Relaxed crystal structures

CsHgCl3 (P3121), relaxed in r2SCAN+rVV10:
{"group": "P3_121", "cell": {"a": 7.587, "c": 9.27}, "sites": [["Cs", "3b", 0.3136, 0, "5/6"], ["Hg", "3a", 0.3323, 0, "1/3"], ["Cl", "3b", 0.8023, 0, "5/6"], ["Cl", "6c", 0.2264, 0.7228, 0.5035]]}

TlHgCl3 (Pnma), relaxed in r2SCAN+rVV10:
{"group": "Pnma", "cell": {"a": 7.834, "b": 10.851, "c": 6.541}, "sites": [["Tl", "4c", 0.108, 0.25, 0.96], ["Hg", "4b", 0, 0, 0.5], ["Cl", "4c", 0.5033, 0.25, 0.0794], ["Cl", "8d", 0.3363, 0.0375, 0.6889]]}

TlHgCl3 (P3121), relaxed in r2SCAN+rVV10:
{"group": "P3_121", "cell": {"a": 7.341, "c": 9.15}, "sites": [["Tl", "3a", 0.3165, 0, "1/3"], ["Hg", "3b", 0.3372, 0, "5/6"], ["Cl", "3a", 0.748, 0, "1/3"], ["Cl", "6c", 0.2363, 0.5114, 0.37]]}

AgHgCl3 (R3c), relaxed in r2SCAN+rVV10:
{"group": "R3c", "cell": {"a": 6.854, "c": 17.711}, "sites": [["Ag", "6a", 0, 0, 0.3], ["Hg", "6a", 0, 0, 0.0167], ["Cl", "18b", 0.0333, 0.3582, 0.078]]}

AgPbCl3 (R3c), relaxed in r2SCAN+rVV10:
{"group": "R3c", "cell": {"a": 7.224, "c": 17.971}, "sites": [["Ag", "6a", 0, 0, 0.31], ["Pb", "6a", 0, 0, 0.023], ["Cl", "18b", 0.0244, 0.3886, 0.0831]]}
